Relaxed point defects in KBaPrWO6 (F-43m)

Each is one defect in a periodic cell, named by the atoms that it adds and removes. Nearby atoms may have rearranged, and its site needn't be the most stable one. Unless it was free, the lattice is the bulk crystal's, which may come from another functional.

One O vacancy (Ba6K6O35Pr6W6, charge +2), loosely relaxed in r2SCAN:
59
Lattice="8.5595 4.2798 -4.2798 4.2798 -8.5595 -4.2798 -4.2798 -4.2798 -8.5595" pbc="T T T"
O 6.532 -8.328 -14.977
W 6.447 -6.418 -14.98
O 8.495 -6.416 -14.985
O 6.523 -4.504 -14.984
O 6.535 -6.44 -13.07
O 2.243 -10.685 -13.048
K 4.264 -8.471 -12.928
Ba 4.292 -4.222 -12.789
O 2.099 -6.421 -12.641
O 6.409 -2.14 -12.634
O 4.069 -6.321 -10.768
Pr 2.158 -10.703 -10.696
O 2.237 -8.351 -10.723
Pr 6.423 -6.476 -10.724
O 8.783 -6.463 -10.727
O 0.217 -6.44 -10.72
W 2.166 -6.406 -10.713
O 2.104 -4.473 -10.693
O 10.69 -4.481 -10.693
O 6.377 -4.101 -10.714
W 6.44 -2.17 -10.706
O 8.349 -2.247 -10.683
O 6.523 -0.214 -10.685
Pr 2.143 -2.113 -10.649
O 4.504 -2.112 -10.646
O 2.157 -6.415 -8.781
O 6.431 -2.151 -8.769
Ba -0.037 -4.414 -8.684
Ba 4.447 0.107 -8.671
K 0.013 -8.558 -8.551
K -4.268 -4.285 -8.561
K 4.386 -4.34 -8.638
Ba 8.57 -4.329 -8.619
K 8.541 -0.081 -8.473
Ba 4.244 -8.438 -8.417
O 6.381 -6.42 -8.366
O 10.799 -2.118 -8.336
O 6.527 2.138 -8.348
O 1.742 -2.139 -8.246
O 8.348 -6.361 -6.521
Pr 2.127 -6.369 -6.398
O 4.495 -6.389 -6.395
W 6.445 -6.403 -6.432
O 6.387 -4.477 -6.41
O 1.715 -3.958 -6.433
W 2.227 -2.141 -6.422
O 4.024 -2.144 -6.434
Pr 6.491 -2.131 -6.426
O 8.835 -2.141 -6.412
O 1.718 -0.326 -6.404
O 6.42 0.211 -6.425
W 6.439 2.148 -6.391
O 8.35 2.123 -6.321
O 1.766 -2.144 -4.59
O 6.385 2.146 -4.463
Ba 4.433 -4.382 -4.17
K 4.384 0.075 -4.215
Pr 2.129 -2.161 -2.184
O 2.146 0.223 -2.15

One K vacancy (Ba6K5O36Pr6W6, charge -1), loosely relaxed in r2SCAN:
59
Lattice="8.5595 4.2798 -4.2798 4.2798 -8.5595 -4.2798 -4.2798 -4.2798 -8.5595" pbc="T T T"
O 6.348 -8.289 -14.968
W 6.399 -6.384 -14.968
O 8.314 -6.351 -14.939
O 6.417 -4.428 -14.912
O 2.305 -10.755 -13.098
O 6.386 -6.389 -13.03
K 4.275 -8.577 -12.861
Ba 4.339 -4.296 -12.849
K 8.555 -4.286 -12.842
O 10.671 -6.389 -12.697
O 2.1 -6.356 -12.611
O 6.453 -2.132 -12.592
Pr 2.087 -10.759 -10.767
O 2.125 -8.355 -10.753
O 8.753 -6.454 -10.759
Pr 2.192 -2.091 -10.764
O 0.19 -6.425 -10.674
W 2.121 -6.415 -10.686
O 4.048 -6.422 -10.71
Pr 6.414 -6.436 -10.692
O 10.666 -4.534 -10.737
O 6.457 -4.094 -10.728
W 6.453 -2.155 -10.682
O 8.388 -2.172 -10.689
O 2.117 -4.485 -10.63
O 4.535 -2.201 -10.591
O 6.459 -0.248 -10.573
O 2.148 -6.476 -8.754
O 6.51 -2.256 -8.742
Ba 4.213 -8.63 -8.617
Ba 0.078 -4.274 -8.571
K 4.289 -4.28 -8.567
Ba 8.521 -4.291 -8.564
Ba 4.305 0.018 -8.556
K 8.549 -0.003 -8.562
O 6.473 -6.291 -8.376
O 2.08 -2.11 -8.359
O 10.637 -2.005 -8.32
O 6.337 0.183 -6.579
O 8.41 -6.416 -6.512
O 2.07 -4.097 -6.492
O 4.045 -2.194 -6.458
W 6.407 2.115 -6.462
O 8.32 2.057 -6.544
Pr 2.191 -6.475 -6.369
W 6.445 -6.408 -6.439
O 4.548 -6.289 -6.425
O 6.538 -4.473 -6.388
W 2.12 -2.167 -6.428
Pr 6.413 -2.149 -6.414
O 2.137 -0.238 -6.374
O 0.191 -2.116 -6.349
O 8.749 -2.027 -6.349
O 6.426 1.998 -4.561
O 2.188 -2.227 -4.492
K 4.27 0.016 -4.279
Ba 4.221 -4.23 -4.222
O 2.154 0.25 -2.31
Pr 2.084 -2.078 -2.095

One Pr vacancy (Ba6K6O36Pr5W6, charge -3), loosely relaxed in r2SCAN:
59
Lattice="8.5595 4.2798 -4.2798 4.2798 -8.5595 -4.2798 -4.2798 -4.2798 -8.5595" pbc="T T T"
O 6.393 -8.341 -15.002
W 6.396 -6.403 -14.992
O 8.279 -6.405 -14.994
O 6.379 -4.471 -14.972
O 2.172 -10.669 -13.109
O 6.399 -6.413 -13.055
K 0.043 -12.789 -12.788
K 4.212 -8.61 -12.788
Ba 4.264 -4.308 -12.816
O 2.169 -6.392 -12.655
O 6.4 -2.182 -12.644
O 2.196 -4.473 -10.762
O 2.175 -8.287 -10.742
Pr 6.42 -6.482 -10.699
O 0.226 -6.429 -10.744
W 2.136 -6.409 -10.696
O 4.091 -6.388 -10.747
O 6.419 -4.114 -10.724
O 4.496 -2.184 -10.683
W 6.434 -2.169 -10.715
O 8.362 -2.194 -10.73
O 6.417 -0.29 -10.705
O 8.776 -6.421 -10.636
O 10.689 -4.473 -10.634
Pr 2.139 -2.137 -10.633
Ba 4.003 -8.866 -8.883
Ba 4.59 0.319 -8.877
O 2.195 -6.433 -8.788
O 6.46 -2.198 -8.778
K 0.043 -8.61 -8.608
K 4.281 -4.284 -8.558
Ba 8.542 -4.298 -8.529
O 6.472 -6.325 -8.363
O 10.657 -2.126 -8.365
O 2.064 -2.161 -8.328
O 6.404 2.163 -8.267
Ba -0.275 -3.95 -8.247
O 8.369 -6.376 -6.451
Pr 2.162 -6.398 -6.44
O 4.504 -6.363 -6.407
W 6.415 -6.42 -6.428
O 6.453 -4.46 -6.423
O 2.073 -4.087 -6.435
O 0.22 -2.164 -6.389
W 2.12 -2.158 -6.398
O 4.035 -2.151 -6.415
Pr 6.357 -2.136 -6.421
O 8.735 -2.127 -6.424
O 2.067 -0.228 -6.366
O 6.448 0.221 -6.38
W 6.434 2.158 -6.388
O 8.362 2.165 -6.375
O 2.085 -2.152 -4.47
O 6.435 2.142 -4.442
K -0.027 -4.228 -4.327
K 4.283 0.002 -4.271
Ba 4.593 -4.556 -4.006
Pr 2.162 -2.117 -2.16
O 2.183 0.232 -2.151

One interstitial O atom (Ba6K6O37Pr6W6, charge -2), loosely relaxed in r2SCAN:
61
Lattice="8.5595 4.2798 -4.2798 4.2798 -8.5595 -4.2798 -4.2798 -4.2798 -8.5595" pbc="T T T"
O 6.551 -8.333 -14.94
W 6.39 -6.414 -14.896
O 6.221 -4.487 -14.892
O 2.375 -11.086 -13.037
O 6.47 -6.422 -12.999
Ba 4.228 -4.335 -12.869
K 8.535 -4.306 -12.803
K 4.357 -8.576 -12.723
O 2.092 -6.255 -12.589
O 6.373 -2.069 -12.596
Pr 2.11 -10.672 -10.817
O -0.248 -10.496 -10.763
O 4.06 -6.224 -10.796
W 2.128 -6.417 -10.708
O 10.677 -4.518 -10.746
O 6.508 -4.037 -10.704
O 4.464 -2.262 -10.669
Pr 2.114 -2.144 -10.692
W 6.395 -2.129 -10.654
O 8.33 -2.04 -10.705
O 6.267 -0.184 -10.654
O 2.3 -8.306 -10.642
O 0.204 -6.565 -10.637
O 8.76 -6.451 -10.591
O 1.963 -4.47 -10.58
Pr 6.399 -6.391 -10.524
O 6.389 -2.022 -8.759
O 2.223 -6.409 -8.748
K -4.216 -4.259 -8.572
Ba -0.05 -4.306 -8.598
K 4.13 -4.29 -8.637
Ba 8.766 -4.275 -8.628
Ba 4.263 -8.576 -8.466
Ba 4.337 -0.061 -8.473
K 8.477 -0.041 -8.523
O 6.27 2.05 -8.357
O 6.181 -6.853 -8.321
O 2.019 -2.185 -8.336
O 10.601 -2.121 -8.305
O 6.518 -4.606 -7.565
O 8.332 -6.281 -6.543
O 4.047 -2.123 -6.5
O 2.137 -0.207 -6.496
O 8.322 2.164 -6.532
Pr 2.135 -6.425 -6.426
W 6.4 -6.211 -6.401
O 2.139 -4.059 -6.366
Pr 6.377 -2.55 -6.391
W 2.107 -2.125 -6.41
O 6.444 0.159 -6.409
W 6.406 2.049 -6.445
O 4.484 -6.405 -6.278
O 8.745 -2.278 -6.318
O 0.195 -2.122 -6.283
O 6.206 -4.588 -5.239
O 2.21 -2.104 -4.481
O 6.496 2.112 -4.498
Ba 3.986 -4.254 -4.171
K 4.224 -0.006 -4.238
Pr 2.114 -2.034 -2.09
O 2.185 0.2 -2.104

One interstitial O atom (Ba6K6O37Pr6W6, charge -1, atomic moments summing to 0.9 μB), loosely relaxed in r2SCAN:
61
Lattice="8.5595 4.2798 -4.2798 4.2798 -8.5595 -4.2798 -4.2798 -4.2798 -8.5595" pbc="T T T"
O 6.564 -8.332 -14.922
W 6.396 -6.417 -14.919
O 2.28 -11.046 -13.017
O 6.458 -6.406 -13.01
Ba 4.233 -4.322 -12.864
K 8.533 -4.294 -12.805
K 4.396 -8.556 -12.735
O 2.088 -6.263 -12.601
O 6.348 -2.136 -12.591
Pr 2.108 -10.69 -10.752
O -0.248 -10.496 -10.771
O 4.051 -6.234 -10.784
O 2.275 -8.316 -10.685
O 0.195 -6.562 -10.653
W 2.114 -6.415 -10.707
O 10.654 -4.516 -10.73
Pr 2.113 -2.145 -10.688
O 8.331 -2.012 -10.741
O 6.266 -0.201 -10.668
O 8.762 -6.464 -10.597
Pr 6.395 -6.4 -10.58
O 1.948 -4.476 -10.58
O 6.563 -4.046 -10.611
O 4.473 -2.281 -10.642
W 6.396 -2.133 -10.65
O 2.209 -6.438 -8.759
O 6.431 -2.013 -8.746
K -4.243 -4.271 -8.554
Ba -0.055 -4.299 -8.56
K 4.067 -4.272 -8.622
Ba 8.709 -4.269 -8.624
Ba 4.26 -8.576 -8.496
Ba 4.328 -0.045 -8.48
K 8.498 -0.032 -8.529
O 6.273 -6.832 -8.332
O 2.019 -2.198 -8.33
O 10.608 -2.144 -8.316
O 6.274 2.053 -8.35
O 6.374 -4.625 -7.465
O 8.326 -6.249 -6.53
O 4.052 -2.112 -6.496
O 2.128 -0.216 -6.484
O 8.321 2.188 -6.542
Pr 2.128 -6.43 -6.422
W 6.405 -6.329 -6.399
O 2.146 -4.065 -6.364
Pr 6.388 -2.379 -6.397
W 2.109 -2.133 -6.4
O 10.515 -0.204 -6.362
O 6.46 0.163 -6.392
W 6.404 2.069 -6.43
O 4.486 -6.389 -6.301
O 8.75 -2.27 -6.342
O 0.195 -2.129 -6.289
O 6.342 -4.597 -5.371
O 2.213 -2.12 -4.476
O 6.501 2.117 -4.493
K 4.241 -0.015 -4.252
Ba 4.037 -4.267 -4.189
Pr 2.108 -2.073 -2.09
O 2.197 0.211 -2.086

One interstitial K atom (Ba6K7O36Pr6W6, charge +1), loosely relaxed in r2SCAN:
61
Lattice="8.5595 4.2798 -4.2798 4.2798 -8.5595 -4.2798 -4.2798 -4.2798 -8.5595" pbc="T T T"
O 8.361 -6.443 -15.109
O 6.324 -8.368 -15.04
W 6.436 -6.461 -14.916
O 6.455 -4.507 -14.824
O 2.486 -11.028 -13.012
O 6.659 -6.616 -13.019
Ba 4.313 -4.223 -13.03
K 4.316 -8.594 -12.772
K 8.591 -4.336 -12.793
K 4.263 -0.043 -12.782
O 1.889 -6.48 -12.582
O 10.561 -6.421 -12.57
O 4.043 -6.479 -10.958
O 6.444 -4.043 -11.004
Pr 2.181 -10.768 -10.661
O 2.104 -8.397 -10.651
W 2.128 -6.474 -10.699
Pr 6.462 -6.449 -10.676
O 2.015 -4.533 -10.708
Pr 2.113 -2.134 -10.683
W 6.47 -2.12 -10.7
O 8.385 -2.148 -10.729
O 4.523 -1.999 -10.669
O 10.7 -4.52 -10.606
O 8.785 -6.436 -10.48
O 0.223 -6.509 -10.416
O 6.517 -0.242 -10.361
K 4.313 -4.314 -9.75
O 6.433 -2.487 -8.761
O 2.432 -6.39 -8.743
Ba 4.288 -8.524 -8.525
Ba 0.154 -4.382 -8.502
Ba 8.551 -4.323 -8.535
Ba 4.334 -0.074 -8.505
O 6.154 -6.172 -8.266
O -2.148 -6.14 -8.307
O 2.074 -2.165 -8.267
O 10.545 -2.104 -8.271
K 4.328 -4.349 -7.257
O 8.358 -6.405 -6.653
O 4.06 -1.989 -6.457
O 8.364 2.129 -6.488
Pr 6.465 -2.172 -6.372
O 6.454 0.173 -6.433
W 6.426 2.116 -6.391
Pr 2.16 -6.485 -6.322
W 6.48 -6.478 -6.323
O 2.019 -4.061 -6.346
W 2.124 -2.116 -6.321
O 8.787 -2.065 -6.159
O 0.223 -2.03 -6.158
O 2.086 -0.192 -6.245
O 6.504 -4.549 -6.061
O 4.551 -6.486 -6.014
O 6.582 2.03 -4.465
O 2.352 -2.268 -4.422
K 4.321 -0.032 -4.275
K 0.06 -4.28 -4.226
Ba 4.261 -4.302 -3.985
O 2.144 0.21 -2.371
Pr 2.166 -2.105 -2.096

One interstitial Ba atom (Ba7K6O36Pr6W6, charge +2), loosely relaxed in r2SCAN:
61
Lattice="8.5595 4.2798 -4.2798 4.2798 -8.5595 -4.2798 -4.2798 -4.2798 -8.5595" pbc="T T T"
O 6.345 -8.372 -15.304
W 6.324 -6.534 -14.957
O 8.29 -6.574 -14.682
O 6.248 -4.556 -14.675
O 1.842 -10.438 -13.151
O 6.173 -6.716 -13.086
K 4.116 -8.598 -12.844
Ba 4.313 -4.198 -12.82
O 1.921 -6.655 -12.563
O 6.399 -2.221 -12.648
K 8.512 -4.304 -12.53
Ba -0.035 -8.589 -11.416
O 8.763 -6.558 -10.876
O 4.073 -6.323 -10.784
O 2.171 -4.471 -10.801
O 4.47 -2.201 -10.752
O 6.428 -0.247 -10.828
Pr 2.175 -10.808 -10.731
Pr 6.42 -6.5 -10.736
W 2.192 -6.358 -10.656
O 10.589 -4.506 -10.744
O 6.43 -4.115 -10.679
W 6.396 -2.169 -10.728
O 8.338 -2.195 -10.685
Pr 2.109 -2.122 -10.736
O 2.26 -8.341 -10.459
O 0.214 -6.3 -10.464
O -0.216 -2.253 -10.479
K 4.294 -4.271 -8.912
O 6.356 -2.063 -8.817
O 2.217 -6.332 -8.746
Ba 4.149 -8.555 -8.559
Ba 0.018 -4.396 -8.577
Ba 8.473 -4.351 -8.61
Ba 4.337 -0.043 -8.61
O 6.663 -6.548 -8.377
O 2.065 -1.821 -8.381
O 6.489 2.056 -8.371
O 2.04 -4.023 -6.796
O 4.522 -6.566 -6.747
O 6.553 -4.519 -6.722
O 8.747 -2.231 -6.708
O 4.044 -1.955 -6.662
W 6.489 -6.515 -6.486
W 2.056 -2.062 -6.502
Pr 2.072 -6.488 -6.372
O 0.174 -2.181 -6.385
Pr 6.479 -2.062 -6.44
O 6.569 0.202 -6.351
W 6.39 2.114 -6.446
O 8.324 2.261 -6.403
O 1.942 -0.23 -6.136
Ba 4.278 -4.282 -5.747
O 2.366 -2.454 -4.587
O 6.285 2.147 -4.537
K 4.256 -8.531 -4.321
K 0.047 -4.291 -4.308
K 4.293 -0.106 -4.314
O 2.442 -6.112 -4.018
Pr 2.03 -2.109 -2.192
O 2.163 0.173 -2.019

One interstitial Ba atom (Ba7K6O36Pr6W6, charge +3, atomic moments summing to 0.8 μB), loosely relaxed in r2SCAN:
61
Lattice="8.5595 4.2798 -4.2798 4.2798 -8.5595 -4.2798 -4.2798 -4.2798 -8.5595" pbc="T T T"
O 6.337 -8.371 -15.308
W 6.314 -6.538 -14.955
O 8.288 -6.574 -14.685
O 6.248 -4.556 -14.681
O 1.825 -10.446 -13.157
O 6.178 -6.717 -13.085
K 4.119 -8.596 -12.846
Ba 4.321 -4.196 -12.827
O 6.394 -2.21 -12.653
O 1.921 -6.643 -12.564
K 8.51 -4.311 -12.529
Ba -0.038 -8.596 -11.429
O 8.765 -6.56 -10.881
O 4.073 -6.325 -10.773
O 2.173 -4.472 -10.791
O 4.472 -2.194 -10.751
O 6.428 -0.249 -10.815
Pr 2.171 -10.815 -10.731
Pr 6.425 -6.493 -10.739
W 2.2 -6.349 -10.684
O 10.589 -4.509 -10.74
O 6.428 -4.112 -10.69
W 6.394 -2.171 -10.725
O 8.334 -2.191 -10.695
Pr 2.114 -2.115 -10.74
O 2.261 -8.33 -10.458
O 0.223 -6.304 -10.454
O -0.211 -2.257 -10.471
K 4.308 -4.262 -8.915
O 6.356 -2.08 -8.813
O 2.202 -6.34 -8.741
Ba 4.144 -8.562 -8.55
Ba 0.001 -4.399 -8.569
Ba 8.472 -4.339 -8.615
Ba 4.348 -0.035 -8.619
O 6.659 -6.544 -8.378
O 2.071 -1.826 -8.38
O 6.486 2.061 -8.375
O 4.522 -6.561 -6.752
O 2.037 -4.025 -6.79
O 6.562 -4.526 -6.711
O 8.743 -2.228 -6.707
O 4.038 -1.957 -6.662
W 6.505 -6.515 -6.492
W 2.05 -2.047 -6.51
Pr 2.066 -6.501 -6.353
O 0.177 -2.178 -6.378
Pr 6.482 -2.061 -6.445
O 6.567 0.203 -6.36
W 6.386 2.113 -6.438
O 8.319 2.258 -6.413
O 1.947 -0.23 -6.123
Ba 4.288 -4.283 -5.733
O 2.376 -2.476 -4.599
O 6.285 2.14 -4.537
K 4.257 -8.534 -4.313
K 0.034 -4.295 -4.302
K 4.303 -0.087 -4.312
O 2.447 -6.114 -4.014
Pr 2.024 -2.11 -2.185
O 2.164 0.175 -2.029

One interstitial Pr atom (Ba6K6O36Pr7W6, charge +3), loosely relaxed in r2SCAN:
61
Lattice="8.5595 4.2798 -4.2798 4.2798 -8.5595 -4.2798 -4.2798 -4.2798 -8.5595" pbc="T T T"
K 8.501 -8.548 -17.012
O 6.41 -8.296 -15.143
O 8.361 -6.322 -15.074
W 6.415 -6.406 -14.953
O 6.361 -4.494 -14.828
O 2.187 -10.873 -13.069
O 6.519 -6.611 -13.078
K 4.23 -8.546 -12.862
K 8.513 -4.283 -12.821
Ba 4.094 -4.246 -12.765
O 2.26 -6.638 -12.573
O 1.78 -4.472 -10.995
O 6.319 -3.983 -10.93
Pr 6.319 -6.287 -10.808
O 10.746 -4.49 -10.754
W 2.118 -6.473 -10.651
O 8.35 -2.175 -10.731
W 6.412 -2.088 -10.709
Pr 2.156 -10.725 -10.625
O 0.186 -6.686 -10.584
O 4.023 -6.23 -10.62
Pr 2.192 -2.064 -10.553
O 4.487 -2.08 -10.639
O 8.679 -6.188 -10.536
O 6.447 -0.18 -10.533
O 2.275 -8.335 -10.444
O 2.126 -6.133 -8.786
O 6.481 -2.228 -8.765
Ba 4.438 -8.47 -8.636
Ba -0.025 -4.339 -8.633
K 4.345 -4.249 -8.559
Ba 8.646 -3.961 -8.573
O 6.476 -6.203 -8.399
O 10.697 -1.995 -8.388
Ba 4.278 -0.022 -8.431
O -2.148 -6.126 -8.34
O 2.053 -1.775 -8.272
O 6.297 1.961 -8.239
O 1.949 -4.011 -6.608
O 4.019 -2.31 -6.557
O 4.531 -6.593 -6.469
Pr 2.12 -6.376 -6.482
O 8.372 -6.212 -6.511
W 6.383 -6.367 -6.362
W 2.09 -2.148 -6.404
Pr 6.423 -2.135 -6.432
O 8.762 -2.108 -6.43
O 0.21 -1.858 -6.364
W 6.408 2.211 -6.408
O 6.284 -4.511 -6.275
O 8.247 1.979 -6.262
O 6.028 0.248 -6.069
O 2.441 -0.155 -5.985
O 2.034 -2.406 -4.471
O 6.293 2.291 -4.391
K 0.021 -4.316 -4.294
K 4.279 -1.461 -4.269
Pr 4.216 1.173 -4.262
Ba 4.19 -4.538 -4.195
O 2.455 0.26 -2.481
Pr 2.067 -2.175 -2.072

One interstitial W atom (Ba6K6O36Pr6W7, charge +6), loosely relaxed in r2SCAN:
61
Lattice="8.5595 4.2798 -4.2798 4.2798 -8.5595 -4.2798 -4.2798 -4.2798 -8.5595" pbc="T T T"
O 6.366 -8.322 -15.249
O 8.384 -6.372 -15.064
W 6.453 -6.443 -15.019
O 6.399 -4.466 -14.791
O 6.556 -6.741 -13.151
O 2.278 -11.109 -13.051
Ba 4.088 -4.324 -12.857
K 4.269 -8.507 -12.836
K 4.254 0.004 -12.684
O 2.342 -6.468 -12.575
O 10.542 -6.239 -12.47
O 6.196 -3.921 -11.114
Pr 6.287 -6.152 -11.038
O 2.11 -8.43 -10.779
O 8.327 -2.162 -10.776
W 6.381 -2.062 -10.763
O 4.423 -2.006 -10.73
Pr 2.207 -10.734 -10.615
O 0.201 -6.546 -10.615
W 2.183 -6.521 -10.65
O 2.138 -4.597 -10.559
Pr 2.132 -2.141 -10.593
O 4.111 -6.587 -10.547
O 6.402 -0.176 -10.459
O 8.571 -6.104 -10.308
O 10.68 -4.627 -10.205
O 6.397 -2.292 -8.825
Ba 4.405 -8.526 -8.7
O 2.184 -6.646 -8.728
K 4.294 -4.268 -8.689
K -0.021 -8.524 -8.624
W 7.974 -6.953 -8.578
O 6.661 -5.681 -8.558
Ba 0.079 -4.558 -8.609
Ba 8.641 -3.788 -8.575
Ba 4.276 -0.102 -8.618
K 8.573 -0.089 -8.549
O -2.142 -6.001 -8.39
O 2.065 -1.888 -8.258
O 8.303 -6.141 -6.731
O 2.002 -4.228 -6.643
O 4.637 -6.718 -6.55
O 3.976 -2.188 -6.514
Pr 6.419 -2.167 -6.463
O 6.089 0.228 -6.464
Pr 2.188 -6.619 -6.433
W 2.125 -2.459 -6.434
O 8.771 -2.056 -6.426
W 6.312 2.109 -6.405
O 0.325 -1.87 -6.327
W 6.38 -6.348 -6.193
O 8.12 1.974 -6.065
O 6.249 -4.551 -6.042
O 2.772 0.483 -5.427
O 2.162 -2.356 -4.535
K 4.458 -1.043 -4.261
O 5.602 1.539 -4.259
O 2.185 -6.195 -4.1
Ba 4.231 -4.355 -4.01
O 2.637 0.517 -2.883
Pr 2.062 -2.22 -2.085

One interstitial W atom (Ba6K6O36Pr6W7, charge +5, atomic moments summing to 1 μB), loosely relaxed in r2SCAN:
61
Lattice="8.5595 4.2798 -4.2798 4.2798 -8.5595 -4.2798 -4.2798 -4.2798 -8.5595" pbc="T T T"
K 8.535 -8.536 -16.98
O 6.367 -8.315 -15.219
O 8.38 -6.382 -15.052
W 6.445 -6.429 -15.009
O 6.399 -4.461 -14.812
O 2.305 -11.062 -13.078
O 6.515 -6.682 -13.126
Ba 4.103 -4.304 -12.887
K 4.26 -8.523 -12.848
O 2.372 -6.448 -12.568
O 10.514 -6.264 -12.467
O 6.184 -3.918 -11.093
Pr 6.279 -6.144 -10.974
O 2.079 -8.43 -10.809
O 8.316 -2.166 -10.763
W 6.375 -2.051 -10.754
O 4.431 -1.975 -10.727
Pr 2.22 -10.722 -10.623
O 0.206 -6.544 -10.609
W 2.188 -6.526 -10.645
Pr 2.124 -2.148 -10.624
O 4.106 -6.622 -10.524
O 2.146 -4.6 -10.549
O 8.576 -6.152 -10.369
O 6.419 -0.167 -10.449
O 10.676 -4.606 -10.246
O 6.4 -2.301 -8.821
O 2.18 -6.664 -8.728
Ba 0.048 -4.522 -8.651
K 4.292 -4.275 -8.658
K -0.029 -8.536 -8.618
Ba 4.428 -8.493 -8.642
W 8.016 -7.014 -8.644
Ba 8.614 -3.864 -8.555
Ba 4.279 -0.061 -8.596
K 8.56 -0.088 -8.527
O -2.141 -6.014 -8.386
O 6.535 -5.813 -8.421
O 2.067 -1.844 -8.255
O 8.338 -6.22 -6.76
O 1.97 -4.201 -6.696
O 4.573 -6.628 -6.492
O 3.981 -2.194 -6.518
Pr 6.417 -2.178 -6.463
O 6.161 0.212 -6.476
Pr 2.143 -6.594 -6.431
W 2.123 -2.438 -6.442
O 8.766 -2.061 -6.438
W 6.343 2.109 -6.381
W 6.368 -6.36 -6.265
O 0.332 -1.834 -6.3
O 6.303 -4.536 -6.063
O 8.169 2.011 -6.093
O 2.761 0.421 -5.438
O 2.185 -2.4 -4.54
O 5.75 1.654 -4.335
K 4.476 -1.054 -4.249
O 2.167 -6.207 -4.096
Ba 4.248 -4.389 -4.052
O 2.522 0.435 -2.789
Pr 2.084 -2.177 -2.108

O in place of one K atom (Ba6K5O37Pr6W6, charge +1), loosely relaxed in r2SCAN:
60
Lattice="8.5595 4.2798 -4.2798 4.2798 -8.5595 -4.2798 -4.2798 -4.2798 -8.5595" pbc="T T T"
O 6.617 -8.446 -15.551
W 6.417 -6.218 -14.974
O 6.207 -4.461 -14.554
O 6.551 -6.94 -13.195
O 2.315 -10.675 -13.109
K 4.221 -8.577 -12.797
O 2.029 -6.584 -12.577
Ba 4.259 -4.147 -12.641
O 6.425 -2.166 -12.586
Pr 2.082 -10.768 -10.814
O -0.243 -10.451 -10.759
Pr 6.463 -6.48 -10.779
O 4.078 -6.362 -10.785
O 2.092 -4.507 -10.794
W 2.132 -6.478 -10.655
O 6.504 -4.111 -10.712
W 6.446 -2.169 -10.675
O 8.397 -2.141 -10.713
O 6.445 -0.257 -10.671
O 0.211 -6.471 -10.563
Pr 2.079 -2.255 -10.575
O 4.518 -2.26 -10.567
O 2.235 -8.385 -10.539
O 8.834 -6.431 -10.488
O 2.223 -6.349 -8.738
O 6.511 -2.136 -8.729
Ba 4.269 -0.218 -8.66
K 0.006 -8.475 -8.574
Ba 4.335 -8.463 -8.608
K 4.324 -4.336 -8.509
Ba 8.417 -4.305 -8.541
O 6.36 -6.374 -8.412
O 11.339 -4.459 -8.389
Ba 0.035 -4.416 -8.44
O 6.205 1.718 -8.384
O 2.046 -2.038 -8.321
O 2.116 -8.841 -6.822
O 8.375 -6.273 -6.614
W 6.413 2.13 -6.625
W 6.442 -6.396 -6.456
O 2.153 -4.102 -6.513
O 4.074 -2.099 -6.504
O 4.539 -6.357 -6.409
O 6.405 -4.433 -6.435
O 8.836 -2.35 -6.397
W 2.128 -2.188 -6.356
Pr 6.465 -2.073 -6.357
Pr 2.209 -6.548 -6.299
O 0.206 -2.196 -6.286
O 2.087 -0.26 -6.24
O 6.524 0.341 -5.919
O 2.28 -2.334 -4.451
K 0.004 -4.275 -4.369
Ba 4.337 -4.259 -4.388
O 6.614 2.698 -4.396
K 4.229 -0.048 -4.26
O 2.1 -6.027 -4.004
O -0.247 -2.11 -2.363
O 2.238 0.26 -2.238
Pr 2.085 -2.036 -2.084

O in place of one K atom (Ba6K5O37Pr6W6, charge -1), loosely relaxed in r2SCAN:
60
Lattice="8.5595 4.2798 -4.2798 4.2798 -8.5595 -4.2798 -4.2798 -4.2798 -8.5595" pbc="T T T"
W 6.418 -6.353 -14.896
O 6.522 -8.193 -14.488
O 2.328 -10.512 -13.105
O 6.381 -6.001 -12.994
K 4.278 -8.533 -12.814
Ba 4.305 -4.27 -12.787
O 1.997 -6.606 -12.569
O 6.358 -2.383 -12.576
O 10.62 -4.625 -11.113
Pr 2.083 -10.749 -10.832
O 8.805 -6.604 -10.804
O 4.067 -6.349 -10.768
O 2.098 -4.491 -10.799
O -0.232 -10.476 -10.717
Pr 6.47 -6.399 -10.706
W 6.456 -2.142 -10.676
O 8.424 -2.135 -10.748
Pr 2.186 -2.025 -10.739
O 0.206 -6.474 -10.565
W 2.134 -6.413 -10.649
O 2.255 -8.361 -10.498
O 6.575 -4.07 -10.453
O 4.556 -2.238 -10.527
Ba 4.338 -8.526 -8.672
O 2.205 -6.3 -8.718
O 6.523 -1.948 -8.732
K -0.04 -8.504 -8.591
Ba 0.121 -4.344 -8.507
K 4.28 -4.301 -8.526
Ba 8.453 -4.167 -8.477
Ba 4.264 -0.125 -8.526
O 6.31 1.668 -8.499
O 6.374 -6.558 -8.376
O 10.981 -5.014 -8.366
O 2.031 -2.279 -8.332
O 10.555 -2.182 -8.243
W 6.441 2.06 -6.701
O 8.412 -6.214 -6.619
O -2.042 -4.534 -6.597
O 6.4 -4.455 -6.583
O 4.06 -2.06 -6.535
O 2.061 -0.228 -6.513
O 10.631 -0.109 -6.534
O 4.567 -6.442 -6.405
W 6.471 -6.401 -6.436
W 2.125 -2.176 -6.405
Pr 6.412 -2.135 -6.364
Pr 2.225 -6.6 -6.293
O 2.221 -4.109 -6.29
O 0.208 -2.195 -6.289
O 8.751 -2.15 -6.29
O 6.56 0.224 -6.148
O 6.563 2.159 -4.623
O 2.281 -2.057 -4.482
K 0.063 -4.331 -4.315
K 4.296 0.034 -4.25
Ba 4.184 -4.221 -4.205
O -0.22 -2.09 -2.517
Pr 2.073 -2.061 -2.062
O 2.408 0.272 -2.035
